Relaxed point defects in TiGe (Pnma)

Each is one defect in a periodic cell, named by the atoms that it adds and removes. Nearby atoms may have rearranged, and its site needn't be the most stable one. Unless it was free, the lattice is the bulk crystal's, which may come from another functional.

As in place of one Ti atom (AsGe32Ti31), relaxed in r2SCAN:
64
Lattice="0 0 10.2163 6.6886 -7.4644 -5.1082 6.6886 7.4644 5.1082" pbc="T T T"
Ge 7.039 -6.529 -1.773
Ti 8.853 -4.611 -1.844
Ge 7.03 -2.747 -1.677
Ge 3.696 -2.769 -0.76
Ge 10.4 -2.793 -0.78
Ti 5.504 -4.67 -0.712
Ti 7.918 -2.776 0.717
Ti 7.893 0.935 0.703
Ge 2.94 -0.873 0.815
Ge 9.738 -0.923 0.835
Ge 6.341 -4.593 1.682
Ge 6.37 -0.934 1.76
Ti 4.53 -2.779 1.885
Ti 4.566 0.935 1.867
Ti 11.266 0.935 1.854
Ge 6.981 -6.529 3.058
Ti 8.853 -4.663 3.251
Ti 2.164 -0.983 3.264
Ti 8.868 -0.947 3.254
Ti 8.868 2.817 3.254
Ge 7.038 -2.801 3.409
Ge 7.047 0.935 3.376
Ge 7.038 4.671 3.409
Ge 3.711 -2.8 4.328
Ge 10.384 -2.825 4.348
Ge 3.678 0.935 4.268
Ge 10.381 0.935 4.27
Ti 5.526 -4.694 4.433
Ti 5.513 -0.92 4.438
Ti 12.193 -0.924 4.396
Ti 5.513 2.79 4.438
As 7.24 -6.529 5.403
Ti 1.168 0.935 5.722
Ti 7.922 -2.751 5.83
Ti 7.899 0.935 5.803
Ti 7.921 4.621 5.831
Ge 3.008 -0.909 5.935
Ge 9.733 -0.918 5.927
Ge 3.008 2.779 5.935
Ge 9.733 2.789 5.927
Ge 6.399 -4.565 6.91
Ge 6.368 -0.92 6.864
Ge 6.367 2.79 6.864
Ge 6.399 6.436 6.911
Ti 4.523 -2.759 7.019
Ti 4.554 0.935 6.986
Ti 11.237 0.935 6.955
Ti 4.523 4.629 7.019
Ti 8.879 -0.942 8.349
Ti 8.878 2.812 8.349
Ti 2.164 -0.93 8.359
Ge 7.063 0.935 8.487
Ge 7.03 4.617 8.54
Ge 3.692 0.935 9.4
Ge 10.358 0.935 9.382
Ti 12.214 -0.9 9.542
Ti 5.523 -0.897 9.559
Ti 5.523 2.767 9.559
Ti 7.919 4.646 10.933
Ge 2.94 2.743 11.031
Ge 9.738 2.793 11.051
Ge 6.341 6.463 11.898
Ge 6.37 2.805 11.976
Ti 4.53 4.649 12.102

As in place of one Ge atom (AsGe31Ti32), relaxed in r2SCAN:
64
Lattice="0 0 10.2163 6.6886 -7.4644 -5.1082 6.6886 7.4644 5.1082" pbc="T T T"
Ti 8.837 -4.674 -1.866
As 7.048 -6.531 -1.71
Ge 7.026 -2.796 -1.742
Ge 3.686 -2.802 -0.812
Ge 10.364 -2.803 -0.815
Ti 5.514 -4.678 -0.7
Ti 7.877 -2.792 0.685
Ti 1.169 0.933 0.731
Ti 7.876 0.933 0.686
Ge 3.002 -0.932 0.818
Ge 9.704 -0.929 0.818
Ge 6.355 -4.664 1.732
Ge 6.351 -0.931 1.739
Ti 4.531 -2.798 1.869
Ti 4.529 0.933 1.872
Ti 11.251 0.933 1.885
Ti 8.847 -4.663 3.243
Ti 2.149 -0.924 3.243
Ti 8.849 -0.936 3.239
Ti 8.849 2.802 3.239
Ge 7.03 -6.531 3.386
Ge 7.026 -2.798 3.367
Ge 7.029 0.933 3.368
Ge 7.026 4.664 3.367
Ge 3.675 -2.795 4.293
Ge 10.375 -2.796 4.296
Ge 3.694 0.933 4.299
Ge 10.358 0.933 4.298
Ti 5.494 -4.662 4.401
Ti 5.504 -0.933 4.422
Ti 12.202 -0.92 4.408
Ti 5.504 2.799 4.422
Ti 7.878 -2.788 5.789
Ti 1.19 0.933 5.807
Ti 7.878 0.933 5.792
Ti 7.878 4.654 5.789
Ge 3.002 -0.93 5.923
Ge 9.702 -0.932 5.927
Ge 3.002 2.796 5.923
Ge 9.702 2.798 5.927
Ge 6.328 -4.619 6.808
Ge 6.35 -0.927 6.846
Ge 6.35 2.793 6.846
Ge 6.328 6.485 6.808
Ti 4.519 -2.784 6.977
Ti 4.525 0.933 6.981
Ti 11.224 0.933 6.978
Ti 4.519 4.65 6.977
Ti 8.849 -0.933 8.349
Ti 8.849 2.799 8.349
Ti 2.159 -0.935 8.351
Ge 7.025 0.933 8.478
Ge 7.026 4.663 8.474
Ge 3.678 0.933 9.409
Ge 10.368 0.933 9.403
Ti 5.502 -0.933 9.533
Ti 12.183 -0.936 9.509
Ti 5.502 2.799 9.533
Ti 7.877 4.658 10.901
Ge 3.002 2.799 11.034
Ge 9.704 2.795 11.035
Ge 6.355 6.53 11.948
Ge 6.351 2.797 11.955
Ti 4.531 4.664 12.085
